Relaxed structures from a DFT study of interstitial H in amorphous In-Ga-Zn oxide (In:Ga:Zn = 1:2:1)

They can include metastable forms and reference structures, such as a clean host or a free molecule. Learned potentials proposed many of the starting structures, and made any amorphous part.

A periodic cell (Ga36HIn18O99Zn18, charge -1), relaxed in r2SCAN:
172
Lattice="13.0226 0 0 0 13.0226 0 0 0 13.0226" pbc="T T T"
Ga 3.901 2.641 0.008
O 10.95 12.931 0.156
Zn 7.066 1.488 0.308
O 0.817 12.133 0.285
O 6.532 9.179 0.408
O 2.1 6.556 0.473
Ga 6.023 7.407 0.544
Zn 8.994 6.917 0.732
Ga 10.979 8.972 0.704
O 4.024 11.064 0.731
O 10.822 2.902 0.833
O 7.334 3.573 0.913
O 5.985 12.961 1.004
H 11.899 10.211 1.106
Zn 2.193 11.1 1.318
O 1.438 9.309 1.471
O 8.551 1.213 1.632
O 9.88 5.394 1.602
O 11.977 7.631 1.647
O 4.6 2.429 1.722
O 9.37 8.616 1.656
In 12.273 12.177 1.671
In 5.931 10.808 1.754
In 9.101 3.196 2.091
In 5.601 4.423 2.052
Zn 12.494 2.868 2.243
In 1.634 5.468 2.165
O 5.801 6.575 2.173
O 8.049 11.357 2.238
O 12.765 4.745 2.329
Ga 11.468 6.024 2.345
Zn 5.006 0.606 2.626
O 1.505 2.435 2.652
O 3.414 4.673 2.665
Zn 0.348 8.428 2.79
O 12.366 0.982 2.898
Ga 8.499 9.675 2.923
Ga 8.199 0.031 2.976
Ga 3.28 2.856 3.037
O 1.322 11.98 3.031
O 6.736 9.177 3.114
O 11.7 11.285 3.405
Ga 1.311 0.796 3.523
O 4.997 11.699 3.456
O 10.69 3.079 3.575
O 1.18 6.854 3.606
Ga 5.664 7.794 3.609
O 4.039 8.642 3.719
O 6.677 0.755 3.813
O 8.024 3.902 3.826
O 3.464 1.172 3.862
O 5.214 3.653 4.033
O 9.625 0.134 4.181
Ga 11.018 1.361 4.192
O 11.104 6.327 4.197
Zn 3.617 10.578 4.181
Ga 0.3 10.84 4.327
O 12.571 9.02 4.495
O 9.494 9.676 4.46
Zn 10.768 8.275 4.585
In 9.69 4.765 4.76
In 2.604 7.711 4.893
In 6.763 2.584 4.974
O 5.907 6.634 5.005
O 1.93 10.07 5.004
Ga 5.773 12.371 5.1
Ga 4.912 5.078 5.195
In 10.42 11.452 5.152
Zn 12.885 5.973 5.289
O 1.238 0.797 5.37
O 0.594 4.168 5.546
O 3.236 5.623 5.593
O 7.26 11.574 5.656
O 11.667 1.185 5.893
O 12.502 11.414 5.93
O 3.976 11.832 5.906
In 3.245 0.83 6.015
O 8.907 6.253 6.086
O 5.5 0.989 6.189
O 1.033 7.243 6.231
Zn 12.241 3.049 6.321
O 10.364 3.599 6.268
Ga 2.183 4.299 6.41
Zn 12.878 8.832 6.502
Ga 0.003 0.043 6.645
O 7.941 2.053 6.585
O 5.985 4.376 6.562
Zn 7.064 6.098 6.566
O 3.274 2.839 6.673
O 3.568 8.58 6.653
O 10.872 8.558 6.814
In 2.597 10.606 7.05
O 11.783 5.939 7.103
Ga 10.224 6.805 7.26
O 10.148 11.531 7.333
Zn 7.183 10.906 7.396
Ga 9.361 2.818 7.502
Ga 6.832 0.925 7.568
O 1.644 12.565 7.583
Zn 4.867 3.269 7.755
Ga 4.962 8.451 7.835
O 1.059 9.363 7.949
In 2.103 7.322 7.998
O 6.407 7.317 7.988
O 8.356 9.477 8.005
Ga 10.15 9.815 8.008
O 2.021 5.119 8.117
O 12.44 3.26 8.211
O 5.46 10.19 8.16
O 12.268 0.273 8.444
O 7.313 12.503 8.523
Ga 10.441 12.893 8.61
O 9.485 1.418 8.682
O 6.034 2.022 8.799
In 12.832 5.215 8.784
O 9.1 3.982 8.931
O 9.194 6.848 8.888
Ga 7.774 8.048 8.936
O 3.798 7.815 9.111
O 2.868 10.967 9.231
Ga 1.383 12.173 9.389
O 0.662 7.043 9.534
O 4.077 3.517 9.59
In 12.783 1.99 9.733
O 10.856 9.332 9.662
Ga 4.616 10.819 9.698
Ga 2.606 4.545 9.842
Ga 9.608 5.374 9.984
In 0.808 9.049 10.102
O 11.36 5.832 10.171
O 0.96 3.829 10.342
O 0.3 11.017 10.33
O 10.166 12.179 10.276
Ga 5.517 2.717 10.411
Zn 6.996 12.74 10.374
O 1.236 0.642 10.502
In 8.939 2.543 10.507
O 5.06 12.361 10.561
O 7.959 8.567 10.726
O 6.995 3.695 10.841
O 5.168 9.405 10.801
Zn 11.541 10.993 10.802
O 3.135 5.963 10.851
Ga 3.883 7.901 10.942
O 11.033 2.169 10.973
Ga 9.768 8.833 11.069
O 2.412 8.862 11.499
O 8.088 0.956 11.617
O 9.201 4.6 11.638
Ga 12.073 6.734 11.627
Ga 6.747 9.666 11.682
O 7.439 11.335 11.721
O 5.271 1.839 12.011
O 12.912 8.316 12
O 10.248 10.201 12.244
In 9.256 12.195 12.206
Zn 0.726 3.894 12.291
O 10.377 7.54 12.283
Ga 1.288 0.605 12.383
Ga 7.092 4.633 12.397
O 4.564 7.237 12.526
In 4.552 12.682 12.524
O 12.444 5.274 12.649
Ga 3.523 5.604 12.613
Ga 11.37 1.625 12.685
O 0.165 2.013 12.791
O 7.402 6.411 12.829
O 2.977 0.974 12.927
O 2.592 3.923 12.858
Zn 10.682 4.567 12.866
O 5.117 4.586 12.964
Ga 1.522 8.255 13.011

A periodic cell (Ga36HIn18O99Zn18, charge -1), relaxed in HSE06:
172
Lattice="13.0226 0 0 0 13.0226 0 0 0 13.0226" pbc="T T T"
O 10.927 12.938 0.163
Zn 7.086 1.481 0.316
O 0.792 12.149 0.298
O 6.499 9.19 0.403
O 2.124 6.554 0.474
Ga 6.013 7.412 0.543
Ga 10.953 8.974 0.722
O 4.021 11.088 0.75
O 10.817 2.891 0.846
Zn 8.998 6.911 0.754
O 7.331 3.583 0.935
O 5.984 12.964 1
H 11.908 10.194 1.09
Zn 2.172 11.094 1.301
O 1.435 9.298 1.444
O 9.895 5.39 1.613
O 8.546 1.229 1.668
O 4.572 2.425 1.701
O 11.952 7.63 1.66
O 9.349 8.628 1.66
In 12.245 12.177 1.666
In 5.922 10.817 1.766
In 5.561 4.423 2.037
In 9.103 3.199 2.11
In 1.648 5.503 2.172
O 5.751 6.58 2.165
Zn 12.474 2.876 2.269
O 12.793 4.757 2.328
O 8.026 11.362 2.271
Ga 11.48 6.014 2.358
Zn 5.022 0.618 2.635
O 1.467 2.372 2.627
O 3.379 4.628 2.68
Zn 0.343 8.43 2.774
O 12.342 0.957 2.909
Ga 8.483 9.681 2.936
Ga 8.201 0.034 2.995
Ga 3.222 2.818 2.981
O 1.31 11.964 3.037
O 6.726 9.171 3.099
O 11.695 11.261 3.381
Ga 1.253 0.766 3.528
O 5 11.707 3.464
O 10.714 3.077 3.578
O 1.211 6.885 3.594
Ga 5.654 7.796 3.604
O 4.038 8.649 3.739
O 6.686 0.765 3.827
O 3.483 1.197 3.86
O 8.082 3.884 3.858
O 5.285 3.698 4.01
O 9.631 0.126 4.197
Ga 11.012 1.362 4.207
O 11.112 6.316 4.205
Zn 3.625 10.581 4.208
Ga 0.296 10.838 4.323
O 12.577 9.023 4.494
O 9.498 9.676 4.456
Zn 10.777 8.277 4.592
In 9.712 4.764 4.785
In 2.609 7.72 4.901
In 6.778 2.595 4.966
O 5.915 6.648 4.998
O 1.925 10.079 5.021
In 10.427 11.441 5.136
Ga 5.772 12.377 5.106
Ga 4.93 5.087 5.185
Zn 12.885 5.964 5.319
O 1.255 0.775 5.369
O 0.603 4.167 5.561
O 3.25 5.622 5.575
O 7.239 11.554 5.654
O 11.697 1.201 5.886
O 12.483 11.432 5.903
O 3.966 11.852 5.913
In 3.26 0.851 5.979
O 8.92 6.248 6.095
O 5.503 0.992 6.183
O 1.045 7.242 6.226
O 10.358 3.585 6.279
Zn 12.243 3.058 6.352
Ga 2.201 4.306 6.403
Zn 12.894 8.832 6.502
Ga 0.003 0.04 6.645
O 7.92 2.074 6.596
O 5.979 4.394 6.564
Zn 7.066 6.115 6.562
O 3.274 2.837 6.675
O 3.571 8.585 6.657
O 10.877 8.556 6.823
O 11.781 5.937 7.119
In 2.592 10.617 7.051
Ga 10.228 6.808 7.27
O 10.155 11.528 7.324
Zn 7.178 10.912 7.404
Ga 9.344 2.822 7.512
Ga 6.815 0.94 7.571
O 1.611 12.534 7.588
Zn 4.865 3.286 7.757
Ga 4.966 8.458 7.837
O 1.078 9.36 7.948
In 2.12 7.321 7.983
O 6.416 7.335 7.988
O 8.355 9.478 8.013
Ga 10.143 9.816 8.002
O 2.034 5.123 8.106
O 12.436 3.278 8.24
O 5.454 10.193 8.164
O 12.253 0.297 8.431
O 7.296 12.519 8.518
Ga 10.438 12.899 8.595
O 9.475 1.418 8.685
O 6.019 2.028 8.804
In 12.841 5.224 8.793
O 9.104 3.976 8.947
O 9.193 6.838 8.889
Ga 7.782 8.047 8.941
O 3.808 7.799 9.101
O 2.881 10.986 9.221
Ga 1.38 12.157 9.39
O 0.682 7.045 9.49
O 4.095 3.55 9.595
In 12.77 1.987 9.734
O 10.829 9.329 9.659
Ga 4.617 10.817 9.701
Ga 2.609 4.554 9.83
Ga 9.622 5.371 9.987
In 0.829 9.026 10.092
O 11.367 5.854 10.171
O 0.972 3.827 10.33
O 0.309 10.984 10.317
O 10.195 12.18 10.261
Ga 5.524 2.737 10.411
Zn 6.99 12.737 10.375
O 1.202 0.624 10.495
In 8.945 2.544 10.513
O 5.067 12.337 10.592
O 7.959 8.56 10.732
O 3.125 5.968 10.846
O 5.176 9.4 10.79
Zn 11.547 10.965 10.78
O 7.008 3.69 10.866
Ga 3.893 7.895 10.928
O 11.027 2.162 10.978
Ga 9.76 8.838 11.078
O 2.424 8.855 11.485
O 8.102 0.955 11.617
O 9.213 4.605 11.636
Ga 12.051 6.728 11.652
Ga 6.745 9.668 11.681
O 7.472 11.32 11.697
O 5.263 1.844 11.997
O 12.94 8.282 11.972
O 10.249 10.204 12.24
In 9.276 12.193 12.16
Zn 0.734 3.891 12.275
O 10.378 7.556 12.298
Ga 1.273 0.6 12.374
Ga 7.089 4.634 12.418
O 4.581 7.222 12.497
In 4.551 12.684 12.535
O 12.437 5.261 12.645
Ga 3.53 5.599 12.594
Ga 11.365 1.625 12.691
O 0.156 2.01 12.763
O 2.605 3.919 12.835
O 2.969 0.964 12.884
Zn 10.679 4.553 12.882
O 7.401 6.408 12.86
Ga 3.89 2.624 13.006
O 5.122 4.594 12.966
Ga 1.536 8.243 12.991

A periodic cell (Ga36In18O99Zn18), relaxed in r2SCAN:
171
Lattice="13.0226 0 0 0 13.0226 0 0 0 13.0226" pbc="T T T"
Ga 3.911 2.687 0.051
Ga 1.464 8.289 0.112
O 10.984 12.972 0.192
Zn 7.068 1.514 0.323
O 0.833 12.147 0.288
Ga 11.078 8.673 0.448
O 6.522 9.193 0.436
O 2.086 6.61 0.572
Ga 6.012 7.425 0.576
Zn 8.951 6.897 0.663
O 10.855 2.983 0.833
O 4.027 11.092 0.772
O 7.328 3.6 0.934
O 5.998 12.984 1.04
Zn 2.21 11.153 1.368
O 9.427 8.601 1.51
O 1.328 9.411 1.545
O 8.582 1.246 1.621
O 9.89 5.442 1.58
O 11.998 7.703 1.728
In 12.36 12.334 1.711
O 4.605 2.457 1.766
In 5.942 10.826 1.786
In 9.118 3.245 2.075
In 5.622 4.451 2.089
In 1.635 5.485 2.245
O 5.842 6.594 2.208
O 8.091 11.367 2.168
Zn 12.495 2.922 2.286
O 12.749 4.803 2.318
Ga 11.445 6.068 2.372
Zn 5.014 0.633 2.659
O 1.514 2.527 2.732
O 3.441 4.733 2.714
Ga 8.566 9.654 2.787
Ga 8.216 0.037 2.938
Zn 0.341 8.477 2.915
O 12.387 1.039 2.974
Ga 3.311 2.913 3.092
O 6.795 9.189 3.101
O 1.346 12.076 3.072
O 11.775 11.065 3.159
O 5.008 11.72 3.489
Ga 1.364 0.881 3.606
O 10.676 3.111 3.597
Ga 5.712 7.824 3.642
O 1.179 6.886 3.686
O 6.716 0.76 3.818
O 8.02 3.923 3.826
O 4.077 8.66 3.789
O 3.458 1.208 3.903
O 9.688 0.087 4.106
O 5.21 3.662 4.072
Ga 10.995 1.398 4.223
O 11.091 6.338 4.221
Zn 3.641 10.593 4.235
Ga 0.323 10.849 4.284
O 9.506 9.673 4.372
Zn 10.745 8.265 4.637
O 12.547 9.037 4.614
In 9.665 4.783 4.796
In 6.779 2.59 4.986
O 5.925 6.657 5.039
In 2.646 7.711 4.967
O 1.929 10.089 5.02
In 10.43 11.409 5.08
Ga 5.791 12.389 5.124
Ga 4.933 5.098 5.229
Zn 12.901 6.019 5.302
O 1.244 0.909 5.452
O 0.615 4.226 5.568
O 3.264 5.648 5.662
O 7.269 11.592 5.695
O 12.457 11.55 5.774
O 11.629 1.237 5.922
O 3.974 11.858 5.949
In 3.268 0.869 6.061
O 8.903 6.272 6.133
O 5.514 1.01 6.193
Zn 12.258 3.075 6.274
O 10.382 3.666 6.324
O 1.062 7.247 6.311
Ga 2.187 4.34 6.467
O 7.959 2.053 6.594
O 6.007 4.398 6.593
Zn 7.059 6.129 6.621
Zn 12.856 8.785 6.566
Ga 12.997 0.096 6.653
O 3.276 2.882 6.736
O 3.547 8.611 6.732
O 10.844 8.561 6.838
O 11.812 6 7.131
In 2.59 10.612 7.081
Ga 10.219 6.806 7.312
O 10.17 11.537 7.317
Zn 7.164 10.918 7.429
Ga 9.368 2.827 7.521
Ga 6.839 0.94 7.59
O 1.594 12.517 7.584
Zn 4.882 3.319 7.792
Ga 4.934 8.463 7.921
O 1.022 9.335 8.04
O 8.34 9.479 8.012
Ga 10.128 9.837 8.01
O 6.374 7.322 8.068
In 2.045 7.354 8.114
O 12.558 3.183 8.155
O 1.977 5.186 8.195
O 5.458 10.197 8.224
O 12.249 0.25 8.468
O 7.329 12.52 8.549
Ga 10.412 12.88 8.629
O 9.496 1.427 8.706
O 6.001 2.022 8.81
In 12.813 5.13 8.752
O 9.057 3.982 8.946
O 9.199 6.873 8.944
Ga 7.766 8.066 8.972
O 3.728 7.875 9.201
O 2.856 10.981 9.275
Ga 1.383 12.209 9.403
O 4.084 3.568 9.63
In 12.773 1.975 9.744
O 10.861 9.395 9.667
Ga 4.609 10.84 9.749
O 0.501 7.082 9.81
Ga 2.595 4.554 9.912
Ga 9.569 5.367 10.014
O 11.35 5.667 10.128
In 0.82 9.148 10.197
O 10.122 12.179 10.321
Ga 5.507 2.712 10.431
O 0.944 3.827 10.365
O 0.312 11.093 10.403
Zn 7.048 12.726 10.41
O 1.267 0.679 10.509
In 8.936 2.548 10.531
O 5.105 12.357 10.62
O 7.975 8.629 10.748
Zn 11.544 11.056 10.812
O 6.985 3.688 10.858
O 3.069 5.996 10.92
O 5.145 9.424 10.866
O 11.041 2.175 10.981
Ga 3.847 7.941 11.034
Ga 9.792 8.856 11.06
Ga 12.306 6.711 11.358
O 2.352 8.874 11.61
O 8.103 0.961 11.654
O 9.191 4.592 11.672
Ga 6.747 9.686 11.718
O 7.515 11.323 11.761
O 5.267 1.858 12.046
O 10.362 7.435 12.132
O 12.793 8.38 12.188
Zn 0.72 3.905 12.326
O 10.461 10.149 12.342
In 9.281 12.219 12.303
Ga 1.306 0.63 12.39
Ga 7.063 4.634 12.405
O 12.509 5.362 12.589
O 4.524 7.258 12.6
In 4.555 12.721 12.567
Ga 11.374 1.678 12.704
Ga 3.487 5.632 12.68
O 0.175 2.022 12.83
Zn 10.746 4.663 12.827
O 7.349 6.424 12.791
O 2.573 3.951 12.919
O 2.98 1.011 12.968
O 5.09 4.594 12.999

A periodic cell (Ga36HIn18O99Zn18, charge +1), relaxed in r2SCAN:
172
Lattice="13.0226 0 0 0 13.0226 0 0 0 13.0226" pbc="T T T"
O 11.006 12.937 0.149
O 0.906 12.141 0.237
Zn 7.081 1.543 0.29
O 6.496 9.179 0.438
O 2.162 6.546 0.482
Ga 6.031 7.399 0.572
Zn 9.046 6.86 0.712
O 4.075 11.111 0.755
O 10.909 2.889 0.894
O 7.324 3.568 0.959
Ga 10.887 9.156 1.021
O 6.026 13.011 1.052
Zn 2.226 11.016 1.152
O 1.454 9.298 1.399
O 11.94 7.663 1.542
O 8.627 1.225 1.552
In 12.355 12.184 1.611
O 4.547 2.435 1.729
O 9.913 5.372 1.664
O 9.276 8.537 1.724
In 5.937 10.825 1.775
In 9.128 3.212 2.108
In 5.541 4.42 2.08
O 11.676 10.361 2.118
In 1.602 5.565 2.199
O 5.714 6.587 2.196
O 8.054 11.349 2.2
Zn 12.417 2.906 2.353
Ga 11.476 6.098 2.38
O 12.755 4.802 2.47
O 1.356 2.329 2.611
Zn 5.031 0.652 2.66
O 3.304 4.605 2.709
Zn 0.215 8.629 2.711
Ga 8.198 0.054 2.858
Ga 3.121 2.79 2.941
Ga 8.459 9.67 2.934
O 12.265 0.844 2.961
O 1.074 11.918 3.071
O 6.703 9.223 3.174
O 1.124 7.035 3.533
O 5.118 11.742 3.535
Ga 1.158 0.749 3.567
O 10.705 3.027 3.628
Ga 5.654 7.811 3.631
O 4.051 8.714 3.718
O 6.759 0.796 3.822
O 3.416 1.162 3.831
O 8.085 3.928 3.845
O 9.622 0.04 4.093
O 5.278 3.721 4.052
O 11.11 6.434 4.237
Ga 10.968 1.294 4.254
Zn 3.749 10.614 4.279
O 12.561 9.16 4.526
O 9.474 9.756 4.456
Ga 0.37 10.849 4.482
Zn 10.758 8.385 4.689
In 9.704 4.826 4.774
In 2.576 7.795 4.82
In 6.817 2.66 5.016
O 5.913 6.691 5.05
O 2.003 10.151 5.079
Ga 5.933 12.466 5.119
Ga 4.928 5.122 5.214
Zn 12.875 6.009 5.268
O 1.199 0.844 5.402
O 0.61 4.225 5.544
In 9.663 11.546 5.494
O 3.244 5.677 5.623
O 12.201 11.651 5.616
O 7.457 11.661 5.787
In 3.265 0.852 5.962
O 11.573 1.269 5.973
O 4.077 11.887 5.957
O 8.918 6.307 6.12
O 5.609 1.033 6.191
O 1.028 7.293 6.166
Zn 12.267 3.081 6.255
O 10.434 3.783 6.344
Ga 2.213 4.31 6.389
Zn 12.857 8.817 6.538
Ga 12.922 0.051 6.61
O 8.06 2.088 6.589
O 6.005 4.41 6.581
Zn 7.074 6.138 6.607
O 3.609 8.561 6.629
O 3.293 2.844 6.668
O 10.862 8.585 6.881
In 2.697 10.617 7.104
O 11.873 6.067 7.208
Ga 10.23 6.787 7.314
Ga 9.489 2.848 7.535
O 10.139 11.52 7.525
O 1.553 12.448 7.502
Ga 6.933 1.004 7.606
Zn 7.123 10.922 7.555
Zn 4.884 3.294 7.755
In 2.185 7.291 7.861
Ga 4.98 8.46 7.853
O 1.094 9.362 7.933
O 8.327 9.467 8.049
O 2.004 5.134 8.119
O 6.408 7.33 8.072
Ga 10.133 9.78 8.144
O 5.354 10.248 8.128
O 12.443 3.127 8.175
O 12.302 0.197 8.498
O 7.328 12.55 8.562
O 9.511 1.417 8.712
O 6.076 2.084 8.794
In 12.832 5.042 8.772
Ga 10.468 12.898 8.778
H 12.794 7.477 8.897
O 9.215 4.002 8.977
O 9.23 6.847 8.954
Ga 7.796 8.029 9.026
O 3.735 7.897 9.111
O 0.574 7.167 9.35
O 2.805 10.949 9.302
Ga 1.249 12.213 9.313
O 4.114 3.564 9.599
Ga 4.578 10.825 9.744
In 12.798 1.968 9.782
O 10.846 9.304 9.77
Ga 2.622 4.543 9.85
Ga 9.697 5.391 10.069
In 1.115 9.209 10.102
O 11.478 5.806 10.185
O 0.951 3.851 10.312
O 1.308 0.665 10.44
Ga 5.563 2.759 10.41
O 0.288 11.046 10.355
O 10.191 12.119 10.404
Zn 7.031 12.746 10.425
In 8.959 2.575 10.535
O 5.097 12.341 10.591
O 3.034 6.023 10.831
O 7.998 8.592 10.799
O 5.24 9.387 10.752
O 7.026 3.745 10.857
Ga 3.96 7.893 10.936
Zn 11.567 10.91 10.924
O 11.041 2.152 10.982
Ga 9.808 8.776 11.203
O 8.109 0.97 11.624
O 2.55 8.905 11.571
O 9.264 4.558 11.689
Ga 12.061 6.727 11.716
Ga 6.769 9.678 11.724
O 7.482 11.341 11.791
O 0.018 8.257 11.854
O 5.332 1.852 12.002
O 10.31 7.324 12.191
Ga 1.361 0.609 12.318
Zn 0.737 3.89 12.289
In 9.266 12.23 12.311
Ga 7.087 4.628 12.443
O 10.37 10.108 12.438
O 4.654 7.156 12.453
In 4.613 12.729 12.548
Ga 3.526 5.593 12.574
Ga 11.411 1.636 12.695
O 0.206 1.995 12.675
O 2.617 3.909 12.747
O 12.493 5.27 12.728
O 3.026 1.002 12.895
Zn 10.73 4.556 12.928
O 7.406 6.387 12.887
Ga 3.949 2.669 12.996
O 5.103 4.55 12.98
Ga 1.542 8.206 12.98

A periodic cell (Ga36HIn18O99Zn18, charge +1), relaxed in HSE06:
172
Lattice="13.0226 0 0 0 13.0226 0 0 0 13.0226" pbc="T T T"
O 11.001 12.942 0.119
Zn 7.117 1.545 0.295
O 0.915 12.16 0.252
O 6.487 9.179 0.426
O 2.175 6.533 0.513
Ga 6.033 7.396 0.563
Zn 9.06 6.845 0.679
O 4.106 11.119 0.72
O 10.887 2.883 0.893
O 7.32 3.58 0.981
Ga 10.875 9.143 0.959
Zn 2.251 10.979 1.046
O 6.037 0.006 1.056
O 1.452 9.296 1.353
O 11.913 7.658 1.53
O 8.617 1.256 1.604
In 12.343 12.157 1.58
O 4.521 2.439 1.731
O 9.924 5.372 1.659
O 9.256 8.55 1.657
In 5.935 10.825 1.77
O 11.621 10.367 2.041
In 9.133 3.229 2.131
In 5.506 4.417 2.081
In 1.61 5.576 2.237
O 5.714 6.572 2.178
O 8.015 11.349 2.242
Zn 12.395 2.911 2.368
O 12.762 4.81 2.431
Ga 11.478 6.1 2.394
Zn 5.03 0.67 2.664
O 1.321 2.283 2.653
O 3.276 4.565 2.728
Zn 0.211 8.624 2.661
Ga 8.163 0.061 2.862
Ga 3.085 2.757 2.944
Ga 8.447 9.644 2.89
O 12.22 0.769 2.961
O 6.694 9.198 3.142
O 1.054 11.91 3.085
O 1.142 7.06 3.522
O 5.097 11.74 3.509
Ga 1.073 0.718 3.588
O 10.729 2.975 3.628
Ga 5.657 7.786 3.617
O 4.055 8.663 3.715
O 6.739 0.792 3.855
O 3.472 1.201 3.877
O 8.143 3.906 3.892
O 9.558 0.015 4.147
O 5.327 3.769 4.051
O 11.101 6.435 4.243
Ga 10.941 1.243 4.262
Zn 3.8 10.556 4.264
O 12.575 9.214 4.426
O 9.427 9.744 4.44
Ga 0.487 10.833 4.488
Zn 10.804 8.444 4.69
In 9.739 4.822 4.817
In 2.55 7.817 4.835
In 6.813 2.671 5.013
O 5.921 6.686 5.045
O 2.093 10.103 5.084
Ga 5.823 12.492 5.118
Ga 4.915 5.138 5.223
O 1.221 0.778 5.406
Zn 12.845 6.046 5.365
In 9.318 11.51 5.496
O 0.58 4.24 5.575
O 3.222 5.683 5.608
O 7.269 11.596 5.817
O 11.655 1.132 5.931
O 4.07 11.909 5.948
In 3.248 0.879 5.991
O 12.607 11.341 5.982
O 5.565 1.057 6.2
O 8.928 6.267 6.159
O 0.957 7.419 6.169
Zn 12.277 2.992 6.258
O 10.431 3.653 6.305
Ga 2.191 4.332 6.395
Zn 12.884 9.114 6.528
O 7.998 2.096 6.617
O 5.974 4.429 6.595
Zn 7.068 6.139 6.606
O 3.614 8.544 6.64
O 3.254 2.865 6.696
Ga 13.02 13.001 6.68
O 10.873 8.607 6.86
In 2.742 10.653 7.125
O 11.828 6.014 7.21
Ga 10.237 6.828 7.316
O 10.105 11.543 7.42
Ga 9.433 2.853 7.54
Ga 6.854 1.024 7.618
Zn 7.033 10.92 7.629
O 1.712 12.561 7.598
Zn 4.848 3.33 7.771
In 2.142 7.345 7.841
Ga 4.958 8.432 7.875
O 1.176 9.413 7.974
O 8.314 9.492 8.033
O 1.987 5.184 8.115
O 6.418 7.348 8.073
Ga 10.118 9.816 8.09
O 12.502 3.117 8.162
O 5.287 10.233 8.15
O 12.313 0.193 8.493
O 7.303 12.576 8.556
O 9.528 1.432 8.711
Ga 10.476 12.912 8.696
O 6.007 2.085 8.812
In 12.834 5.036 8.757
H 12.769 7.512 8.858
O 9.194 4.007 8.973
O 9.242 6.869 8.955
Ga 7.807 8.043 9.014
O 3.722 7.854 9.116
O 0.542 7.207 9.315
O 2.839 10.954 9.363
Ga 1.368 12.223 9.384
O 4.128 3.644 9.621
O 10.841 9.322 9.704
In 12.805 1.953 9.76
Ga 2.609 4.583 9.842
Ga 4.59 10.803 9.801
Ga 9.705 5.395 10.052
In 1.139 9.212 10.116
O 11.484 5.808 10.152
O 0.956 3.855 10.293
O 10.202 12.102 10.309
Ga 5.557 2.8 10.42
O 0.334 11.054 10.359
Zn 7.038 12.761 10.431
O 1.3 0.686 10.482
In 8.996 2.589 10.547
O 5.124 12.318 10.629
O 8.016 8.605 10.777
O 5.268 9.354 10.753
Zn 11.589 10.91 10.832
O 7.042 3.74 10.884
O 2.996 6.038 10.859
Ga 3.96 7.87 10.936
O 11.072 2.14 10.977
Ga 9.828 8.782 11.149
O 8.147 0.975 11.619
O 2.565 8.896 11.576
O 9.304 4.551 11.662
Ga 12.067 6.719 11.685
Ga 6.794 9.675 11.723
O 0.044 8.23 11.833
O 7.526 11.33 11.766
O 5.326 1.869 11.995
O 10.328 7.344 12.157
In 9.319 12.215 12.211
Zn 0.744 3.89 12.269
Ga 1.36 0.639 12.354
O 4.662 7.133 12.446
O 10.392 10.11 12.369
Ga 7.054 4.625 12.466
Ga 3.517 5.587 12.582
In 4.633 12.759 12.559
Ga 11.418 1.643 12.699
O 0.206 2.01 12.729
O 2.623 3.903 12.737
O 12.496 5.268 12.688
O 3.038 1.001 12.896
Zn 10.745 4.553 12.934
O 7.405 6.381 12.876
Ga 3.948 2.669 12.997
O 5.096 4.547 12.991
Ga 1.552 8.171 12.965
